Relaxed structures from a DFT study of an O vacancy in a stack of amorphous HfO2 and amorphous SiO2 between TiN(001) electrodes with 1.7 more O per nm²

They can include metastable forms and reference structures, such as a clean host or a free molecule. Learned potentials proposed many of the starting structures, and made any amorphous part.

A periodic cell (Hf35N65O121Si24Ti65), relaxed in r2SCAN:
310
Lattice="10.79 0 0 0 10.79 0 -0.2897 2.055 31.5144" pbc="T T T"
N 3.986 1.899 0.009
N 5.539 4.408 0.028
N 0.569 7.699 0.011
N 4.685 8.535 0.05
N 8.86 9.371 0.043
N 2.245 10.201 0.034
Ti 5.964 2.476 0.13
N 8.056 2.763 0.121
Ti 3.474 3.982 0.142
N 9.709 5.26 0.081
Ti 1.003 5.67 0.145
N 7.188 6.882 0.065
Ti 4.17 10.582 0.052
Ti 5.091 6.453 0.159
Ti 2.644 8.102 0.151
N 8.47 0.67 2.136
Ti 10.524 1.089 2.096
N 1.813 1.496 2.077
Ti 3.881 1.882 2.111
N 5.985 2.328 2.105
Ti 8.107 2.722 2.104
N 10.124 3.156 2.1
Ti 1.372 3.528 2.144
N 3.475 3.98 2.121
N 7.631 4.817 2.12
Ti 9.681 5.218 2.142
N 0.977 5.647 2.118
Ti 3.042 6.056 2.139
N 5.138 6.48 2.132
N 9.285 7.318 2.103
N 2.631 8.144 2.124
Ti 4.74 8.584 2.149
N 6.808 8.972 2.084
Ti 8.865 9.411 2.084
N 0.149 9.813 2.077
Ti 2.213 10.252 2.137
N 4.31 10.629 2.102
Ti 6.428 0.238 2.174
Ti 5.594 4.403 2.176
Ti 7.255 6.924 2.152
Ti 0.513 7.748 2.154
N 10.538 1.091 4.241
N 3.886 1.912 4.246
Ti 5.973 2.326 4.218
N 8.046 2.742 4.247
N 1.392 3.571 4.233
Ti 3.469 3.979 4.221
N 5.554 4.405 4.247
N 9.699 5.236 4.236
Ti 0.993 5.659 4.207
Ti 5.127 6.479 4.222
N 0.569 7.734 4.233
Ti 2.644 8.145 4.236
N 4.73 8.556 4.24
Ti 6.815 8.971 4.222
N 8.877 9.388 4.218
Ti 4.298 10.641 4.223
N 6.388 11.044 4.23
Ti 8.467 0.675 4.3
Ti 1.819 1.497 4.282
Ti 10.108 3.15 4.291
Ti 7.632 4.814 4.269
N 3.057 6.066 4.255
N 7.218 6.891 4.255
Ti 9.289 7.312 4.276
Ti 0.152 9.814 4.251
N 2.226 10.224 4.262
N 5.961 2.323 6.346
Ti 1.37 3.58 6.342
N 3.463 3.993 6.328
Ti 5.551 4.409 6.32
Ti 9.693 5.241 6.325
N 5.142 6.481 6.329
Ti 0.573 7.738 6.322
N 2.655 8.149 6.347
Ti 4.749 8.558 6.33
Ti 8.883 9.379 6.34
Ti 6.392 11.025 6.327
N 8.459 0.668 6.382
Ti 10.536 1.077 6.366
N 1.805 1.504 6.38
Ti 3.883 1.923 6.416
Ti 8.025 2.75 6.397
N 10.1 3.156 6.398
N 7.622 4.816 6.37
N 0.98 5.66 6.356
Ti 3.077 6.07 6.397
Ti 7.2 6.886 6.384
N 9.29 7.31 6.382
N 6.813 8.969 6.393
N 0.158 9.805 6.38
Ti 2.222 10.217 6.402
N 4.309 10.63 6.37
Ti 8.435 0.632 8.44
Ti 1.757 1.55 8.439
Ti 5.935 2.336 8.426
Ti 10.112 3.214 8.441
Ti 3.442 4.015 8.377
N 5.526 4.407 8.369
N 9.702 5.226 8.417
Ti 0.927 5.682 8.445
Ti 5.163 6.496 8.399
N 0.579 7.735 8.434
Ti 2.663 8.147 8.421
N 4.77 8.569 8.405
N 8.895 9.378 8.42
Ti 4.371 10.562 8.382
N 3.86 1.909 8.538
N 1.357 3.614 8.453
Ti 7.611 4.769 8.453
N 3.071 6.074 8.533
N 7.229 6.889 8.543
Ti 9.345 7.301 8.462
Ti 6.845 9.028 8.542
Ti 0.127 9.75 8.463
N 6.373 11.032 8.458
N 10.532 1.088 8.551
N 8.021 2.732 8.612
N 2.272 10.217 8.7
O 2.9 8.063 10.446
O 5.839 2.463 10.471
O 7.579 4.757 10.5
O 5.194 6.444 10.53
O 9.236 7.102 10.539
O 0.202 9.886 10.482
O 8.518 11.464 10.491
O 1.671 1.894 10.597
O 3.131 4.011 10.571
O 1.017 5.798 10.569
O 7.145 8.894 10.601
Hf 3.858 2.084 10.687
O 10.091 3.032 10.688
Hf 3.264 6.101 10.69
Hf 7.184 6.78 10.732
Hf 7.777 2.754 10.925
Hf 10.593 0.99 11.097
Hf 2.159 9.783 11.051
O 3.963 10.83 11.222
Hf 1.029 3.928 11.395
Hf 10.482 7.059 12.035
Hf 7.905 10.134 12.033
O 1.383 8.174 12.399
O 6.819 1.133 12.478
O 1.313 11.085 12.507
O 10.494 5.037 12.629
O 2.634 5.504 12.63
O 9.433 1.091 12.727
O 3.887 2.148 12.74
O 9.372 8.808 12.742
O 7.971 3.471 12.846
O 7.156 6.662 12.842
O 6.108 9.506 12.937
O 5.096 4.478 13.149
Hf 4.924 11.186 13.203
O 1.41 3.131 13.43
Hf 6.847 4.838 13.814
O 4.168 7.706 13.839
Hf 2.316 7.166 13.853
Hf 3.391 3.907 13.96
Hf 8.048 1.753 14.096
O 10.48 6.976 14.189
Hf 6.127 7.913 14.184
Hf 1.826 1.057 14.308
O 3.346 10.377 14.277
O 8.216 10.405 14.408
Hf 10.628 4.75 14.624
Hf 9.809 8.988 14.758
O 5.948 11.638 14.944
O 1.783 5.488 15.043
O 0.198 10.73 15.009
O 3.51 2.094 15.089
O 9.67 2.948 15.053
O 6.766 3.241 15.178
O 6.064 6.165 15.227
O 1.731 8.387 15.391
O 8.55 5.201 15.483
O 7.997 8.124 15.476
O 4.204 4.265 15.815
O 5.518 9.093 15.784
Hf 3.53 9.222 16.108
O 8.187 1.464 16.237
O 1.262 2.029 16.222
Hf 5.103 2.299 16.27
Hf 7.125 10.328 16.271
O 3.476 7.05 16.515
Hf 10.244 1.128 16.562
O 10.315 7.915 16.698
Hf 8.207 3.516 16.768
O -0.063 5.339 16.754
Hf 1.397 6.825 16.819
Hf 5.002 5.739 16.867
Hf 8.625 6.729 16.909
O 9.172 10.117 16.949
O 3.126 10.893 16.96
O 6.22 3.916 17.521
O 6.082 11.612 17.535
O 9.867 2.793 17.734
O 6.718 6.791 17.705
Hf 2.231 1.596 17.986
O 4.087 2.568 18.11
O 0.498 11.08 18.123
O 1.47 8.474 18.192
O 6.977 9.364 18.166
O 8.658 4.983 18.267
Hf 10.301 9.232 18.407
O 4.128 9.002 18.524
Hf 0.055 4.316 18.6
O 1.601 5.799 18.627
O 4.464 6.237 18.763
O 9.13 7.476 18.984
O 1.483 3.127 19.074
Hf 5.731 7.957 19.068
O 7.523 2.142 19.203
Hf 5.806 3.095 19.323
Hf 7.021 11.011 19.349
Hf 2.518 9.194 19.723
O 8.996 10.346 19.928
O 2.713 11.337 19.873
Hf 2.939 5.747 20.112
Hf 8.4 5.947 20.128
O 5.309 12.029 20.148
O 0.446 9.315 20.388
O 10.146 4.804 20.548
O 7.027 4.34 20.566
O 4.57 4.502 20.632
O 6.296 6.695 20.633
O 6.284 9.402 20.623
O 3.065 7.6 20.703
Si 3.901 11.723 20.902
Si 10.008 10.05 21.191
Si 5.872 5.253 21.291
O 1.715 5.138 21.569
O 4.115 10.273 21.639
O 3.714 2.164 21.93
O 10.572 11.344 21.938
Si 0.283 4.556 21.957
O 8.405 6.257 22.045
Si 5.664 9.84 22.048
O 0.354 2.987 22.299
O 9.291 9.091 22.285
O 6.503 11.159 22.507
O 5.74 5.209 22.881
Si 0.423 1.562 23.018
O 5.63 8.771 23.242
O 10.365 5.213 23.255
O 1.956 11.925 23.357
Si 3.346 1.926 23.523
O 6.561 2.812 23.518
Si 8.921 5.911 23.525
O 0.643 8.498 23.627
Si 9.814 8.672 23.778
Si 6.207 12.059 23.849
Si 6.405 4.33 24.093
O 3.184 9.237 24.051
O 4.602 11.884 24.13
O 7.87 4.973 24.339
O 9.122 7.316 24.292
O 10.466 12.225 24.44
O 3.182 3.232 24.454
Si 4.613 8.605 24.493
Si 1.753 8.921 24.736
O 4.34 7.045 24.817
O 9.529 9.83 24.859
O 7.053 11.464 25.044
O 5.402 4.289 25.367
O 1.229 10.247 25.476
Si 10.55 10.946 25.461
Si 3.851 3.952 25.77
O 1.962 7.697 25.781
O 5.136 9.239 25.889
O 2.977 5.274 26.083
Si 3.299 6.829 26.068
Si 7.151 11.626 26.666
O 7.864 2.262 26.878
O 10.23 11.382 26.946
O 3.747 3.153 27.156
O 7.855 10.257 27.173
O 5.624 11.779 27.21
O 4.006 7.417 27.413
Si 4.918 8.773 27.456
O 8.211 4.859 27.551
O 8.653 7.538 27.594
O 1.661 12.507 27.62
O 10.117 3.034 27.868
Si 8.497 3.295 27.992
Si 0.082 12.408 28.034
Si 7.907 8.919 28.112
O 6.314 8.524 28.187
O 4.165 9.944 28.31
Si 2.795 2.597 28.362
Si 8.525 6.152 28.501
Si 4.984 11.338 28.627
O 3.885 12.434 29.216
O 2.059 3.561 29.404
O 9.809 5.696 29.415
N 7.913 2.943 29.518
O 8.681 9.303 29.474
O -0.058 11.798 29.502
O 7.35 6.533 29.561
O 6.199 11.172 29.639
Ti 8.272 2.787 31.213
Ti 9.882 5.29 31.218
Ti 1.574 3.595 31.272
Ti 9 9.355 31.277
Ti -0.103 11.824 31.341
Ti 7.332 6.876 31.373
Ti 6.527 10.874 31.443
N 10.283 3.191 31.479
N 1.13 5.642 31.502
N 2.764 8.11 31.502
